Relaxed surfaces of Bi2Ge2O7 (C2/m)

Miller indices refer to the conventional cell with roughly a = 7.3 Å, b = 9.5 Å, c = 5.0 Å, beta = 100.6°. A slab's termination, or an adsorbate's site, needn't be the most stable one. Unless it was free, the lattice is the bulk crystal's, which may come from another functional.

A (010) slab (4 Bi, 4 Ge and 14 O atoms), relaxed in r2SCAN:
22
Lattice="4.935 0 0 1.2031 7.2245 0 0 0 22.6662" pbc="T T F"
Bi 0 0 7.467
O 1.62 1.567 7.63
O 4.518 5.657 7.63
O 3.95 0.942 9.123
Ge 2.467 1.963 9.074
Ge 3.672 5.262 9.074
O 2.188 6.282 9.123
O 3.069 3.612 9.289
O 1.543 1.661 10.532
O 4.595 5.563 10.532
Bi 0 0 11.025
Bi 0.602 3.612 11.641
O 3.993 1.951 12.134
O 2.145 5.273 12.134
O 2.468 0 13.378
O 1.586 2.67 13.544
O 4.552 4.554 13.544
Ge 3.07 1.649 13.593
Ge 3.068 5.575 13.593
O 3.917 2.045 15.037
O 2.222 5.179 15.037
Bi 0.602 3.612 15.199

A (010) slab with H added as an adsorbate (8 Bi, 8 Ge, 1 H and 28 O atoms, net moment 1 μB), relaxed in r2SCAN with the first 24 atoms held:
45
Lattice="-3.7319 7.2245 0 -6.1381 -7.2245 0 0 0 22.6662" pbc="T T F"
Bi -4.935 0 6.217
Bi 0 0 6.217
O -6.555 -1.567 6.38
O -1.62 -1.567 6.38
O -8.25 1.567 6.38
O -3.315 1.567 6.38
Ge -7.402 -1.963 7.824
Ge -2.467 -1.963 7.824
Ge -7.404 1.963 7.824
Ge -2.469 1.963 7.824
O -8.885 -0.942 7.873
O -3.95 -0.942 7.873
O -5.92 0.942 7.873
O -0.985 0.942 7.873
O -3.069 -3.612 8.039
O -1.866 3.612 8.039
O -6.478 -1.661 9.282
O -1.543 -1.661 9.282
O -8.327 1.661 9.282
O -3.392 1.661 9.282
Bi -4.935 0 9.775
Bi 0 0 9.775
Bi -5.537 -3.612 10.391
Bi -4.333 3.612 10.391
O -5.897 1.867 10.85
O -2.798 5.207 10.833
O -3.938 -1.883 10.911
O -6.938 -5.281 11.075
O -7.764 0.105 12.057
O -3.431 2.48 12.094
O -4.454 -4.302 12.236
O -6.478 -2.528 12.242
Ge -8.001 -1.622 12.242
O -2.078 -0.15 12.188
Ge -6.975 1.686 12.189
Ge -2.912 -1.729 12.321
Ge -1.887 1.585 12.381
O -5.306 4.325 12.355
O -8.821 -2.022 13.726
O -6.071 1.674 13.738
O -3.829 -1.782 13.807
O -1.753 2.305 13.973
Bi -3.766 3.428 13.973
H -6.052 0.781 14.107
Bi -5.52 -3.015 14.157

A (010) slab (8 Bi, 8 Ge and 28 O atoms), relaxed in r2SCAN with the first 24 atoms held:
44
Lattice="-3.7319 7.2245 0 -6.1381 -7.2245 0 0 0 22.6662" pbc="T T F"
Bi -4.935 0 6.217
Bi 0 0 6.217
O -6.555 -1.567 6.38
O -1.62 -1.567 6.38
O -8.25 1.567 6.38
O -3.315 1.567 6.38
Ge -7.402 -1.963 7.824
Ge -2.467 -1.963 7.824
Ge -7.404 1.963 7.824
Ge -2.469 1.963 7.824
O -8.885 -0.942 7.873
O -3.95 -0.942 7.873
O -5.92 0.942 7.873
O -0.985 0.942 7.873
O -3.069 -3.612 8.039
O -1.866 3.612 8.039
O -6.478 -1.661 9.282
O -1.543 -1.661 9.282
O -8.327 1.661 9.282
O -3.392 1.661 9.282
Bi -4.935 0 9.775
Bi 0 0 9.775
Bi -5.537 -3.612 10.391
Bi -4.333 3.612 10.391
O -7.072 -5.255 10.881
O -3.985 -1.933 10.887
O -5.887 1.932 10.889
O -2.798 5.257 10.879
O -7.512 0.03 12.129
O -2.381 -0.019 12.122
O -4.545 -4.514 12.296
O -6.514 -2.628 12.291
Ge -8.024 -1.649 12.343
Ge -3.051 -1.643 12.339
Ge -6.821 1.647 12.341
Ge -1.848 1.653 12.344
O -3.356 2.637 12.291
O -5.324 4.523 12.294
O -7.145 -5.149 13.783
O -3.902 -2.013 13.787
O -5.967 2.019 13.787
O -2.726 5.153 13.783
Bi -5.532 -3.57 13.948
Bi -4.338 3.58 13.948

A (010) slab (8 Bi, 8 Ge and 28 O atoms), relaxed in HSE06+D4 with the first 24 atoms held:
44
Lattice="-3.7319 7.2245 0 -6.1381 -7.2245 0 0 0 22.6662" pbc="T T F"
Bi -4.935 0 6.217
Bi 0 0 6.217
O -6.555 -1.567 6.38
O -1.62 -1.567 6.38
O -8.25 1.567 6.38
O -3.315 1.567 6.38
Ge -7.402 -1.963 7.824
Ge -2.467 -1.963 7.824
Ge -7.404 1.963 7.824
Ge -2.469 1.963 7.824
O -8.885 -0.942 7.873
O -3.95 -0.942 7.873
O -5.92 0.942 7.873
O -0.985 0.942 7.873
O -3.069 -3.612 8.039
O -1.866 3.612 8.039
O -6.478 -1.661 9.282
O -1.543 -1.661 9.282
O -8.327 1.661 9.282
O -3.392 1.661 9.282
Bi -4.935 0 9.775
Bi 0 0 9.775
Bi -5.537 -3.612 10.391
Bi -4.333 3.612 10.391
O -7.068 -5.278 10.874
O -4.005 -1.946 10.874
O -5.865 1.946 10.874
O -2.802 5.278 10.874
O -7.403 0 12.11
O -2.468 0 12.11
O -4.546 -4.551 12.272
O -6.527 -2.673 12.272
Ge -8.005 -1.646 12.318
Ge -3.07 -1.646 12.318
Ge -6.8 1.646 12.318
Ge -1.865 1.646 12.318
O -3.343 2.673 12.272
O -5.324 4.551 12.272
O -7.149 -5.175 13.751
O -3.924 -2.05 13.751
O -5.946 2.05 13.751
O -2.721 5.175 13.751
Bi -5.537 -3.612 13.909
Bi -4.333 3.612 13.909

A (010) slab with H added as an adsorbate (8 Bi, 8 Ge, 1 H and 28 O atoms, net moment 1 μB), relaxed in HSE06+D4 with the first 24 atoms held:
45
Lattice="-3.7319 7.2245 0 -6.1381 -7.2245 0 0 0 22.6662" pbc="T T F"
Bi -4.935 0 6.217
Bi 0 0 6.217
O -6.555 -1.567 6.38
O -1.62 -1.567 6.38
O -8.25 1.567 6.38
O -3.315 1.567 6.38
Ge -7.402 -1.963 7.824
Ge -2.467 -1.963 7.824
Ge -7.404 1.963 7.824
Ge -2.469 1.963 7.824
O -8.885 -0.942 7.873
O -3.95 -0.942 7.873
O -5.92 0.942 7.873
O -0.985 0.942 7.873
O -3.069 -3.612 8.039
O -1.866 3.612 8.039
O -6.478 -1.661 9.282
O -1.543 -1.661 9.282
O -8.327 1.661 9.282
O -3.392 1.661 9.282
Bi -4.935 0 9.775
Bi 0 0 9.775
Bi -5.537 -3.612 10.391
Bi -4.333 3.612 10.391
O -2.807 5.199 10.814
O -3.946 -1.88 10.898
O -5.882 1.854 10.852
O -6.929 -5.276 11.066
O -7.778 0.099 12.024
O -3.427 2.484 12.067
O -4.45 -4.308 12.203
O -6.474 -2.515 12.216
Ge -8 -1.623 12.206
O -2.083 -0.143 12.158
Ge -6.984 1.672 12.163
Ge -2.905 -1.723 12.286
O -5.3 4.337 12.327
Ge -1.889 1.585 12.353
O -8.814 -2.038 13.685
O -6.1 1.643 13.719
O -3.824 -1.777 13.767
O -1.768 2.304 13.94
Bi -3.755 3.427 13.932
Bi -5.512 -2.986 14.118
H -6.084 0.755 14.087
